Relaxed surfaces of Rh2As (Fm-3m)

Miller indices refer to the conventional cell with roughly a = 5.8 Å. A slab's termination, or an adsorbate's site, needn't be the most stable one. Unless it was free, the lattice is the bulk crystal's, which may come from another functional.

A (111) slab (3 As and 6 Rh atoms), relaxed in RPBE:
9
Lattice="4.0815 0 0 -2.0407 3.5347 0 0 0 22.6713" pbc="T T F"
Rh 2.041 1.178 7.29
As 0 0 7.997
Rh 0 2.356 8.864
Rh 0 0 10.505
As 0 2.356 11.336
Rh 2.041 1.178 12.167
Rh 0 2.356 13.807
As 2.041 1.178 14.675
Rh 0 0 15.382

A (111) slab with H added as an adsorbate (9 As, 1 H and 18 Rh atoms), relaxed in RPBE with the first 15 atoms held:
28
Lattice="0 7.0694 0 -6.1222 3.5347 0 0 0 22.6713" pbc="T T F"
Rh -2.041 1.178 6.04
Rh -4.081 4.713 6.04
Rh 0 4.713 6.04
As 0 0 6.747
As -2.041 3.535 6.747
As -4.081 7.069 6.747
Rh -4.081 2.356 7.614
Rh 0 2.356 7.614
Rh -2.041 5.891 7.614
Rh 0 0 9.255
Rh -2.041 3.535 9.255
Rh -4.081 7.069 9.255
As -4.081 2.356 10.086
As 0 2.356 10.086
As -2.041 5.891 10.086
Rh -4.081 4.719 10.924
Rh -6.117 8.245 10.924
Rh -2.045 8.245 10.924
Rh -4.08 2.359 12.562
Rh -0.002 2.355 12.56
Rh -2.037 5.891 12.562
As -2.004 1.199 13.429
As -4.079 4.679 13.433
As -0.029 4.732 13.433
Rh -4.086 7.067 13.997
Rh -6.119 3.535 14.13
Rh -2.039 3.537 14.13
H -4.207 6.997 15.547

A (111) slab with H added as an adsorbate (9 As, 1 H and 18 Rh atoms), relaxed in RPBE with the first 15 atoms held:
28
Lattice="0 7.0694 0 -6.1222 3.5347 0 0 0 22.6713" pbc="T T F"
Rh -2.041 1.178 6.04
Rh -4.081 4.713 6.04
Rh 0 4.713 6.04
As 0 0 6.747
As -2.041 3.535 6.747
As -4.081 7.069 6.747
Rh -4.081 2.356 7.614
Rh 0 2.356 7.614
Rh -2.041 5.891 7.614
Rh 0 0 9.255
Rh -2.041 3.535 9.255
Rh -4.081 7.069 9.255
As -4.081 2.356 10.086
As 0 2.356 10.086
As -2.041 5.891 10.086
Rh -2.012 1.162 10.93
Rh -4.081 4.746 10.921
Rh -0.029 4.696 10.921
Rh -4.113 2.375 12.458
Rh -2.051 5.811 12.665
Rh -6.058 5.941 12.665
As -1.882 1.087 13.352
As -4.075 4.74 13.451
As -0.021 4.694 13.451
Rh -6.024 3.478 14.175
Rh -2.282 3.263 14.266
Rh -3.967 7.414 14.266
H -3.424 1.977 15.012
